Relaxed surfaces of Ru2FeSi (Fm-3m)

Miller indices refer to the conventional cell with roughly a = 5.9 Å. A slab's termination, or an adsorbate's site, needn't be the most stable one. Unless it was free, the lattice is the bulk crystal's, which may come from another functional.

A (110) slab with H added as an adsorbate (Fe10HRu20Si10, net moment 40.4 μB), relaxed in r2SCAN with the first 24 atoms held:
41
Lattice="4.1523 5.8722 0 -4.1523 5.8722 0 0 0 22.7246" pbc="T T F"
Fe 0 0 5.891
Fe 0 5.872 5.891
Si 0 2.936 6.01
Ru -2.076 4.386 6.043
Ru 2.076 4.386 6.043
Ru -2.076 7.359 6.043
Ru 2.076 7.359 6.043
Si 0 8.808 6.01
Ru 0 1.452 8.045
Fe -2.076 2.936 8.039
Fe 2.076 2.936 8.039
Ru 0 4.42 8.045
Si -2.076 5.872 8.018
Si 2.076 5.872 8.018
Ru 0 7.325 8.045
Ru 0 10.292 8.045
Fe 0 0 10.112
Si 0 2.936 10.112
Ru -2.076 4.406 10.112
Ru 2.076 4.406 10.112
Fe 0 5.872 10.112
Ru -2.076 7.338 10.112
Ru 2.076 7.338 10.112
Si 0 8.808 10.112
Ru 0.003 1.454 12.18
Fe 2.076 2.94 12.178
Ru -0.003 4.419 12.18
Si -2.076 5.873 12.217
Si 2.076 5.872 12.21
Ru -0.003 7.326 12.18
Fe 2.076 8.806 12.178
Ru 0.003 10.292 12.18
Si 0 2.936 14.224
Ru -2.076 4.378 14.202
Ru 2.076 4.375 14.172
Ru -2.076 7.367 14.201
Ru 2.076 7.369 14.172
Si 0 8.809 14.224
Fe 0.011 5.873 14.349
Fe 4.141 5.873 14.349
H -2.076 5.872 15.241

A (110) slab with H added as an adsorbate (Fe10HRu20Si10, net moment 40.4 μB), relaxed in r2SCAN with the first 24 atoms held:
41
Lattice="4.1523 5.8722 0 -4.1523 5.8722 0 0 0 22.7246" pbc="T T F"
Fe 0 0 5.891
Fe 0 5.872 5.891
Si 0 2.936 6.01
Ru -2.076 4.386 6.043
Ru 2.076 4.386 6.043
Ru -2.076 7.359 6.043
Ru 2.076 7.359 6.043
Si 0 8.808 6.01
Ru 0 1.452 8.045
Fe -2.076 2.936 8.039
Fe 2.076 2.936 8.039
Ru 0 4.42 8.045
Si -2.076 5.872 8.018
Si 2.076 5.872 8.018
Ru 0 7.325 8.045
Ru 0 10.292 8.045
Fe 0 0 10.112
Si 0 2.936 10.112
Ru -2.076 4.406 10.112
Ru 2.076 4.406 10.112
Fe 0 5.872 10.112
Ru -2.076 7.338 10.112
Ru 2.076 7.338 10.112
Si 0 8.808 10.112
Ru 0.001 1.452 12.18
Fe 2.077 2.939 12.184
Ru 0.001 4.418 12.176
Si -2.075 5.872 12.209
Si 2.073 5.872 12.213
Ru 0.001 7.327 12.176
Fe 2.077 8.806 12.184
Ru 0.001 10.293 12.18
Si 0.005 2.928 14.223
Ru -2.07 4.373 14.175
Ru 2.07 4.388 14.204
Ru -2.07 7.371 14.175
Ru 2.07 7.356 14.204
Si 0.005 8.816 14.223
Fe -4.126 5.872 14.345
Fe -0.021 5.872 14.337
H 2.483 5.872 15.228

A (110) slab with OH added as an adsorbate (Fe10HORu20Si10, net moment 41.1 μB), relaxed in r2SCAN with the first 24 atoms held:
42
Lattice="4.1523 5.8722 0 -4.1523 5.8722 0 0 0 22.7246" pbc="T T F"
Fe 0 0 5.891
Fe 0 5.872 5.891
Si 0 2.936 6.01
Ru -2.076 4.386 6.043
Ru 2.076 4.386 6.043
Ru -2.076 7.359 6.043
Ru 2.076 7.359 6.043
Si 0 8.808 6.01
Ru 0 1.452 8.045
Fe -2.076 2.936 8.039
Fe 2.076 2.936 8.039
Ru 0 4.42 8.045
Si -2.076 5.872 8.018
Si 2.076 5.872 8.018
Ru 0 7.325 8.045
Ru 0 10.292 8.045
Fe 0 0 10.112
Si 0 2.936 10.112
Ru -2.076 4.406 10.112
Ru 2.076 4.406 10.112
Fe 0 5.872 10.112
Ru -2.076 7.338 10.112
Ru 2.076 7.338 10.112
Si 0 8.808 10.112
Ru 0.01 1.456 12.173
Fe -2.071 2.947 12.19
Ru 0.002 4.421 12.194
Si -2.073 5.872 12.194
Si 2.073 5.872 12.199
Ru 0.002 7.324 12.193
Fe -2.071 8.798 12.189
Ru 0.01 10.288 12.173
Si 0.018 2.915 14.203
Ru -2.11 4.43 14.201
Ru 2.089 4.36 14.174
Ru -2.109 7.315 14.201
Ru 2.089 7.384 14.173
Si 0.018 8.829 14.204
Fe 4.098 5.872 14.317
Fe 0.078 5.872 14.381
O -1.379 5.871 15.726
H -1.392 5.87 16.687
